Relaxed surfaces of SnSe3 (P21/m)

Miller indices refer to the conventional cell with roughly a = 6.0 Å, b = 4.2 Å, c = 10.0 Å, beta = 106.3°. A slab's termination, or an adsorbate's site, needn't be the most stable one. Unless it was free, the lattice is the bulk crystal's, which may come from another functional.

A (001) slab (6 Se and 2 Sn atoms), relaxed in RPBE with the first 4 atoms held:
8
Lattice="4.111 0 0 0 5.82 0 0 0 21.3544" pbc="T T F"
Sn 3.083 5.76 9.069
Se 3.083 2.923 9.252
Se 1.028 0.482 11.289
Se 1.028 4.296 12.278
Se 1.028 5.799 7.147
Sn 1.028 2.923 7.299
Se 3.083 1.423 13.365
Se 3.083 5.237 14.264

A (001) slab (6 Se and 2 Sn atoms), relaxed in RPBE with the first 4 atoms held:
8
Lattice="4.111 0 0 0 5.82 0 0 0 21.3544" pbc="T T F"
Se 1.028 5.799 5.897
Sn 1.028 2.923 6.049
Sn 3.083 5.76 7.819
Se 3.083 2.923 8.002
Se 1.028 0.721 12.669
Se 1.028 4.512 13.485
Se 3.083 1.507 14.716
Se 3.083 5.296 15.526

A (001) slab with N added as an adsorbate (1 N, 12 Se and 4 Sn atoms), relaxed in RPBE with the first 8 atoms held:
17
Lattice="4.111 5.82 0 -4.111 5.82 0 0 0 21.3544" pbc="T T F"
Se -3.083 5.799 5.897
Se 1.028 5.799 5.897
Sn 1.028 2.923 6.049
Sn 1.028 8.743 6.049
Sn -1.028 5.76 7.819
Sn 3.083 5.76 7.819
Se -1.028 2.923 8.002
Se -1.028 8.743 8.002
Se -3.125 6.244 12.644
Se 0.367 6.599 12.872
Se 1.501 4.447 13.202
Se -2.735 4.216 13.556
Se -0.513 1.495 14.435
N 1.991 4.304 14.899
Se -0.667 6.889 15.017
Se -1.339 4.78 15.592
Se 3.06 5.531 15.764

A (001) slab (12 Se and 4 Sn atoms), relaxed in RPBE with the first 8 atoms held:
16
Lattice="4.111 5.82 0 -4.111 5.82 0 0 0 21.3544" pbc="T T F"
Se -3.083 5.799 5.897
Se 1.028 5.799 5.897
Sn 1.028 2.923 6.049
Sn 1.028 8.743 6.049
Sn -1.028 5.76 7.819
Sn 3.083 5.76 7.819
Se -1.028 2.923 8.002
Se -1.028 8.743 8.002
Se -3.06 6.581 12.627
Se 1.05 6.584 12.631
Se -3.058 4.55 13.44
Se 1.052 4.55 13.435
Se -1.004 1.542 14.675
Se -1.003 7.362 14.678
Se -1.007 5.329 15.481
Se 3.107 5.33 15.482

A (110) slab (36 Se and 12 Sn atoms), relaxed in r2SCAN+rVV10:
48
Lattice="7.1255 0 0 -2.347 9.2605 0 0 0 33.8554" pbc="T T F"
Se 2.917 5.739 6.847
Se 1.533 9.062 7.917
Se 0.458 2.563 8.288
Sn 5.148 5.836 8.368
Sn 1.936 4.586 8.809
Se -0.266 8.68 9.32
Se 5.67 0.15 9.35
Se 4.121 3.78 9.995
Se 1.321 1.477 10.2
Se 4.064 7.387 10.329
Se 0.648 5.759 10.746
Sn -0.475 3.436 11.893
Sn 2.998 5.347 12.194
Se 5.006 1.054 12.881
Se 1.845 3.053 13.452
Se 0.611 8.194 13.514
Se 5.485 4.965 13.846
Se 4.287 9.064 13.801
Se 2.271 7.075 14.465
Sn 4.249 2.762 15.088
Sn 0.618 4.576 15.465
Se 2.624 0.456 16.155
Se -0.614 2.433 16.704
Se -1.798 7.621 16.724
Se 1.868 8.495 17.131
Se 3.03 4.423 17.151
Se -0.208 6.4 17.7
Sn 1.798 2.28 18.391
Sn 5.293 4.094 18.767
Se -2.202 9.041 19.39
Se 4.057 1.891 20.009
Se 2.908 7.053 20.055
Se -0.542 7.922 20.341
Se 0.572 3.803 20.404
Se 4.536 5.802 20.974
Sn 6.544 1.509 21.661
Sn 2.892 3.42 21.963
Se 1.768 1.097 23.109
Se 3.131 8.729 23.527
Se 1.096 5.379 23.655
Se 5.421 3.076 23.86
Se 3.872 6.706 24.505
Se 0.335 7.437 24.535
Sn 0.48 2.27 25.047
Sn 4.394 1.02 25.487
Se 1.958 4.293 25.568
Se -1.464 7.054 25.938
Se 6.625 1.117 27.009

A (105) slab (42 Se and 14 Sn atoms), relaxed in r2SCAN+rVV10:
56
Lattice="4.111 0 0 0 33.2461 0 0 0 26.4521" pbc="T T F"
Se 1.028 16.055 7.326
Se 1.028 18.218 7.327
Sn 1.028 31.494 7.577
Se 1.028 0.965 7.826
Sn 1.028 4.221 8.353
Se 1.028 6.978 9.003
Se 1.028 23.382 9.36
Se 3.083 31.208 9.378
Se 3.083 16.051 9.464
Se 3.083 18.242 9.487
Se 1.028 21.217 9.525
Sn 3.083 0.715 9.705
Sn 1.028 10.034 9.772
Se 3.083 3.725 10.126
Se 1.028 12.809 10.667
Sn 3.083 6.528 10.811
Se 1.028 28.626 10.776
Se 1.028 26.485 11.148
Se 3.083 9.445 11.513
Se 3.083 23.572 11.515
Se 3.083 21.383 11.671
Se 1.028 0.828 11.898
Sn 1.028 15.614 11.863
Sn 3.083 12.207 12.432
Se 1.028 31.899 12.363
Se 1.028 18.318 12.84
Se 3.083 29.029 12.89
Se 1.028 6.381 13.167
Se 3.083 26.865 13.285
Se 1.028 4.217 13.562
Se 3.083 14.928 13.612
Sn 1.028 21.039 14.02
Se 3.083 1.348 14.09
Sn 3.083 17.632 14.59
Se 3.083 32.418 14.554
Se 1.028 11.863 14.781
Se 1.028 9.674 14.937
Se 1.028 23.801 14.939
Se 3.083 6.761 15.304
Sn 1.028 26.718 15.641
Se 3.083 4.62 15.676
Se 3.083 20.437 15.785
Se 1.028 29.521 16.326
Sn 3.083 23.212 16.68
Sn 1.028 32.531 16.747
Se 3.083 12.029 16.927
Se 1.028 15.005 16.965
Se 1.028 17.195 16.988
Se 1.028 2.038 17.074
Se 3.083 9.864 17.092
Se 3.083 26.268 17.449
Sn 3.083 29.025 18.099
Se 3.083 32.281 18.626
Sn 3.083 1.752 18.875
Se 3.083 15.028 19.126
Se 3.083 17.191 19.126

A (10-5) slab (36 Se and 12 Sn atoms), relaxed in r2SCAN+rVV10:
48
Lattice="4.111 0 0 0 27.7638 0 0 0 26.9097" pbc="T T F"
Se 3.083 21.404 7.096
Se 3.083 5.259 7.215
Sn 3.083 18.744 7.79
Se 1.028 6.963 8.559
Se 3.083 3.914 8.917
Se 3.083 15.571 8.905
Sn 1.028 21.836 8.862
Se 3.083 0.033 9.196
Se 1.028 19.172 9.626
Sn 3.083 12.931 9.802
Se 1.028 5.579 10.247
Se 1.028 1.547 10.733
Sn 1.028 16.14 10.66
Se 3.083 26.235 10.707
Se 3.083 9.69 10.933
Se 3.083 22.717 11.141
Se 1.028 13.449 11.585
Sn 3.083 7.188 12.139
Se 1.028 27.746 12.265
Se 3.083 20.937 12.436
Sn 1.028 10.387 12.666
Se 3.083 17.315 12.718
Se 1.028 24.052 12.891
Se 3.083 3.958 13.018
Se 1.028 7.863 13.892
Se 3.083 15.533 14.019
Sn 3.083 1.435 14.243
Se 1.028 22.27 14.192
Se 1.028 18.648 14.473
Se 3.083 11.839 14.644
Sn 1.028 4.633 14.771
Se 3.083 26.136 15.325
Se 1.028 16.869 15.769
Se 1.028 2.132 15.977
Se 3.083 10.275 16.176
Se 1.028 13.351 16.203
Sn 3.083 23.446 16.25
Se 3.083 6.242 16.663
Sn 1.028 26.654 17.108
Se 3.083 20.413 17.283
Se 1.028 11.788 17.714
Se 1.028 7.908 17.992
Sn 3.083 17.749 18.048
Se 1.028 24.014 18.005
Se 3.083 4.859 18.35
Sn 1.028 20.842 19.119
Se 1.028 6.563 19.694
Se 1.028 18.181 19.814

A (301) slab (42 Se and 14 Sn atoms), relaxed in r2SCAN+rVV10:
56
Lattice="4.111 0 0 0 30.9128 0 0 0 27.8875" pbc="T T F"
Sn 1.028 3.193 7.213
Se 1.028 18.893 7.325
Se 3.083 1.615 8.117
Se 1.028 20.514 8.758
Se 1.028 9.238 8.943
Se 3.083 17.481 8.977
Sn 1.028 24.822 9.051
Se 1.028 4.762 9.467
Se 3.083 23.244 9.98
Se 1.028 10.987 10.224
Se 3.083 19.152 10.377
Sn 3.083 3.113 10.452
Sn 1.028 15.307 10.534
Se 3.083 7.98 10.679
Se 1.028 30.639 10.675
Se 1.028 26.359 11.3
Se 3.083 13.715 11.492
Se 1.028 1.52 11.971
Se 3.083 9.751 11.976
Sn 1.028 6.178 12.3
Sn 3.083 24.722 12.31
Se 1.028 21.365 12.354
Se 3.083 29.403 12.513
Se 1.028 16.863 12.786
Se 3.083 4.502 13.177
Se 3.083 0.289 13.813
Sn 3.083 15.197 13.764
Se 1.028 23.065 13.79
Se 1.028 11.828 14.074
Se 3.083 19.964 14.098
Sn 1.028 27.833 14.124
Se 1.028 7.615 14.71
Se 3.083 26.166 15.102
Se 1.028 13.627 15.375
Se 3.083 21.664 15.533
Sn 3.083 5.939 15.587
Sn 1.028 18.307 15.577
Se 1.028 2.366 15.912
Se 3.083 10.597 15.916
Se 1.028 29.314 16.396
Se 3.083 16.671 16.587
Se 1.028 4.137 17.208
Se 3.083 12.391 17.212
Sn 1.028 9.004 17.436
Sn 3.083 27.723 17.353
Se 1.028 23.877 17.51
Se 3.083 1.13 17.663
Se 1.028 19.785 17.907
Se 3.083 7.355 18.421
Sn 3.083 18.208 18.836
Se 3.083 2.878 18.945
Se 1.028 25.549 18.911
Se 3.083 22.516 19.13
Se 1.028 10.502 19.77
Se 3.083 24.137 20.563
Sn 3.083 8.924 20.674
